Relaxed surfaces of Ti3Cu2O7 (P-1)

Miller indices refer to the conventional cell with roughly a = 8.7 Å, b = 3.8 Å, c = 9.3 Å, alpha = 90.0°, beta = 102.9°, gamma = 88.5°. A slab's termination, or an adsorbate's site, needn't be the most stable one. Unless it was free, the lattice is the bulk crystal's, which may come from another functional.

A (110) slab with CO added as an adsorbate (1 C, 12 Cu, 43 O and 18 Ti atoms), relaxed in RPBE with the first 50 atoms held:
74
Lattice="9.4282 0 0 2.0454 9.4532 0 0 0 26.0242" pbc="T T F"
O 7.939 0.215 6.799
O 7.321 8.793 7.222
O 9.052 2.934 7.339
Cu 8.307 4.647 7.297
O 1.547 7.145 7.584
O 4.431 8.082 7.56
Ti 9.4 8.128 7.593
O 8.062 6.452 7.837
Cu 5.751 3.933 8.023
O 5.183 5.717 7.978
Ti 6.197 7.344 7.965
Ti 8.299 1.478 8.143
O 6.211 2.1 8.059
Cu 1.15 3.823 8.05
Ti 3.191 6.524 8.304
O 3.376 1.158 8.473
O 0.54 0.676 8.645
Ti 5.134 0.71 8.584
O 2.588 4.805 8.721
Ti 4.12 9.351 8.999
O 9.173 9.012 9.18
Cu 8.501 5.602 9.525
O 6.242 8.183 9.568
O 3.327 7.451 9.853
O 8.041 1.844 10.187
Cu 2.935 3.816 10.246
O 5.294 0.943 10.59
O 2.344 0.104 10.98
Ti 7.369 0.099 11.069
O 8.925 4.63 11.053
O 6.206 3.682 11.48
Ti 6.326 8.638 11.536
O 10.913 8.713 11.454
O 3.328 2.751 11.719
Ti 8.284 3.015 11.668
Cu 5.732 5.459 11.762
Cu 10.446 5.459 11.762
O 8.136 8.167 11.805
Ti 3.179 7.903 11.856
Ti 5.137 2.28 11.988
O 5.258 7.236 12.044
O 0.55 2.204 12.07
Ti 2.049 1.365 12.455
O 7.074 1.36 12.544
O 2.538 6.287 12.472
O 4.124 0.521 12.934
Cu 8.529 7.101 13.278
O 3.422 9.074 13.338
O 8.136 3.466 13.672
Cu 2.962 5.316 13.999
O 5.196 2.745 13.945
O 2.288 1.894 14.339
Ti 7.336 1.557 14.538
O 8.876 6.074 14.78
O 8.85 0.728 14.908
Ti 4.27 0.758 14.936
O 6.022 0.312 15.05
Ti 8.276 4.361 15.236
Cu 10.434 6.921 15.34
Ti 3.147 9.364 15.324
Ti 5.209 3.609 15.531
Cu 5.777 6.987 15.506
O 5.277 8.799 15.456
O 6.288 5.197 15.562
O 3.384 4.511 15.653
Ti 2.053 2.732 15.946
O 7.006 2.829 15.948
O 2.552 7.768 15.941
O 9.905 3.735 15.973
O 4.113 2.142 16.304
O 1.473 1.183 16.702
Cu 3.457 6.192 16.843
C 3.994 6.272 18.57
O 4.368 6.352 19.653

A (110) slab with CO added as an adsorbate (1 C, 12 Cu, 43 O and 18 Ti atoms), relaxed in RPBE with the first 50 atoms held:
74
Lattice="9.4282 0 0 2.0454 9.4532 0 0 0 26.0242" pbc="T T F"
O 7.939 0.215 6.799
O 7.321 8.793 7.222
O 9.052 2.934 7.339
Cu 8.307 4.647 7.297
O 1.547 7.145 7.584
O 4.431 8.082 7.56
Ti 9.4 8.128 7.593
O 8.062 6.452 7.837
Cu 5.751 3.933 8.023
O 5.183 5.717 7.978
Ti 6.197 7.344 7.965
Ti 8.299 1.478 8.143
O 6.211 2.1 8.059
Cu 1.15 3.823 8.05
Ti 3.191 6.524 8.304
O 3.376 1.158 8.473
O 0.54 0.676 8.645
Ti 5.134 0.71 8.584
O 2.588 4.805 8.721
Ti 4.12 9.351 8.999
O 9.173 9.012 9.18
Cu 8.501 5.602 9.525
O 6.242 8.183 9.568
O 3.327 7.451 9.853
O 8.041 1.844 10.187
Cu 2.935 3.816 10.246
O 5.294 0.943 10.59
O 2.344 0.104 10.98
Ti 7.369 0.099 11.069
O 8.925 4.63 11.053
O 6.206 3.682 11.48
Ti 6.326 8.638 11.536
O 10.913 8.713 11.454
O 3.328 2.751 11.719
Ti 8.284 3.015 11.668
Cu 5.732 5.459 11.762
Cu 10.446 5.459 11.762
O 8.136 8.167 11.805
Ti 3.179 7.903 11.856
Ti 5.137 2.28 11.988
O 5.258 7.236 12.044
O 0.55 2.204 12.07
Ti 2.049 1.365 12.455
O 7.074 1.36 12.544
O 2.538 6.287 12.472
O 4.124 0.521 12.934
Cu 8.529 7.101 13.278
O 3.422 9.074 13.338
O 8.136 3.466 13.672
Cu 2.962 5.316 13.999
O 5.203 2.739 13.957
O 2.308 1.926 14.338
Ti 7.359 1.558 14.525
Ti 4.276 0.803 14.924
O 8.847 0.754 14.919
O 8.737 6.163 14.857
O 6.035 0.306 15.073
Ti 8.245 4.363 15.229
Ti 3.195 9.429 15.439
Cu 5.727 7.024 15.547
O 5.29 8.861 15.48
Ti 5.231 3.604 15.556
O 6.223 5.218 15.581
O 3.366 4.507 15.695
Ti 2.051 2.818 15.92
O 9.895 3.821 15.92
O 7.033 2.865 15.955
Cu 3.069 6.298 16.226
Cu 8.641 7.433 16.211
O 4.138 2.163 16.309
O 2.655 8.056 16.352
O 1.481 1.329 16.753
C 8.699 8.287 17.788
O 8.73 8.807 18.807

A (110) slab (12 Cu, 42 O and 18 Ti atoms), relaxed in RPBE with the first 50 atoms held:
72
Lattice="9.4282 0 0 2.0454 9.4532 0 0 0 26.0242" pbc="T T F"
O 7.939 0.215 6.799
O 7.321 8.793 7.222
O 9.052 2.934 7.339
Cu 8.307 4.647 7.297
O 1.547 7.145 7.584
O 4.431 8.082 7.56
Ti 9.4 8.128 7.593
O 8.062 6.452 7.837
Cu 5.751 3.933 8.023
O 5.183 5.717 7.978
Ti 6.197 7.344 7.965
Ti 8.299 1.478 8.143
O 6.211 2.1 8.059
Cu 1.15 3.823 8.05
Ti 3.191 6.524 8.304
O 3.376 1.158 8.473
O 0.54 0.676 8.645
Ti 5.134 0.71 8.584
O 2.588 4.805 8.721
Ti 4.12 9.351 8.999
O 9.173 9.012 9.18
Cu 8.501 5.602 9.525
O 6.242 8.183 9.568
O 3.327 7.451 9.853
O 8.041 1.844 10.187
Cu 2.935 3.816 10.246
O 5.294 0.943 10.59
O 2.344 0.104 10.98
Ti 7.369 0.099 11.069
O 8.925 4.63 11.053
O 6.206 3.682 11.48
Ti 6.326 8.638 11.536
O 10.913 8.713 11.454
O 3.328 2.751 11.719
Ti 8.284 3.015 11.668
Cu 5.732 5.459 11.762
Cu 10.446 5.459 11.762
O 8.136 8.167 11.805
Ti 3.179 7.903 11.856
Ti 5.137 2.28 11.988
O 5.258 7.236 12.044
O 0.55 2.204 12.07
Ti 2.049 1.365 12.455
O 7.074 1.36 12.544
O 2.538 6.287 12.472
O 4.124 0.521 12.934
Cu 8.529 7.101 13.278
O 3.422 9.074 13.338
O 8.136 3.466 13.672
Cu 2.962 5.316 13.999
O 5.221 2.738 13.955
O 2.291 1.905 14.344
Ti 7.344 1.568 14.525
O 8.876 6.112 14.802
Ti 4.284 0.754 14.941
O 8.878 0.788 14.88
O 6.042 0.308 15.05
Ti 8.276 4.393 15.22
Ti 3.162 9.44 15.379
O 6.281 5.2 15.546
Cu 5.715 6.985 15.501
Cu 10.319 7.091 15.468
O 5.254 8.817 15.465
Ti 5.268 3.576 15.558
O 3.4 4.463 15.686
Ti 2.066 2.788 15.931
O 9.918 3.772 15.94
O 7.032 2.836 15.964
Cu 3.159 6.269 16.227
O 2.414 7.982 16.183
O 4.142 2.123 16.302
O 1.48 1.249 16.725

A (110) slab with H2O added as an adsorbate (12 Cu, 2 H, 43 O and 18 Ti atoms), relaxed in RPBE with the first 50 atoms held:
75
Lattice="9.4282 0 0 2.0454 9.4532 0 0 0 26.0242" pbc="T T F"
O 7.939 0.215 6.799
O 7.321 8.793 7.222
O 9.052 2.934 7.339
Cu 8.307 4.647 7.297
O 1.547 7.145 7.584
O 4.431 8.082 7.56
Ti 9.4 8.128 7.593
O 8.062 6.452 7.837
Cu 5.751 3.933 8.023
O 5.183 5.717 7.978
Ti 6.197 7.344 7.965
Ti 8.299 1.478 8.143
O 6.211 2.1 8.059
Cu 1.15 3.823 8.05
Ti 3.191 6.524 8.304
O 3.376 1.158 8.473
O 0.54 0.676 8.645
Ti 5.134 0.71 8.584
O 2.588 4.805 8.721
Ti 4.12 9.351 8.999
O 9.173 9.012 9.18
Cu 8.501 5.602 9.525
O 6.242 8.183 9.568
O 3.327 7.451 9.853
O 8.041 1.844 10.187
Cu 2.935 3.816 10.246
O 5.294 0.943 10.59
O 2.344 0.104 10.98
Ti 7.369 0.099 11.069
O 8.925 4.63 11.053
O 6.206 3.682 11.48
Ti 6.326 8.638 11.536
O 10.913 8.713 11.454
O 3.328 2.751 11.719
Ti 8.284 3.015 11.668
Cu 5.732 5.459 11.762
Cu 10.446 5.459 11.762
O 8.136 8.167 11.805
Ti 3.179 7.903 11.856
Ti 5.137 2.28 11.988
O 5.258 7.236 12.044
O 0.55 2.204 12.07
Ti 2.049 1.365 12.455
O 7.074 1.36 12.544
O 2.538 6.287 12.472
O 4.124 0.521 12.934
Cu 8.529 7.101 13.278
O 3.422 9.074 13.338
O 8.136 3.466 13.672
Cu 2.962 5.316 13.999
O 5.215 2.732 13.95
O 2.316 1.878 14.389
Ti 7.327 1.547 14.526
O 8.879 6.102 14.798
Ti 4.258 0.742 14.941
O 8.86 0.759 14.87
O 6.029 0.29 15.026
Ti 8.225 4.401 15.208
Ti 3.149 9.432 15.363
Cu 5.723 6.965 15.512
Cu 10.329 7.071 15.458
O 5.261 8.794 15.479
Ti 5.248 3.55 15.552
O 6.304 5.183 15.564
O 3.408 4.437 15.654
Ti 2.003 2.809 16.009
O 7.03 2.817 15.959
O 9.882 3.749 15.955
Cu 3.171 6.243 16.225
O 2.424 7.955 16.171
O 4.226 2.088 16.342
O 1.426 1.202 16.73
H 3.364 2.648 18.165
O 2.554 3.199 18.23
H 1.919 2.631 18.702
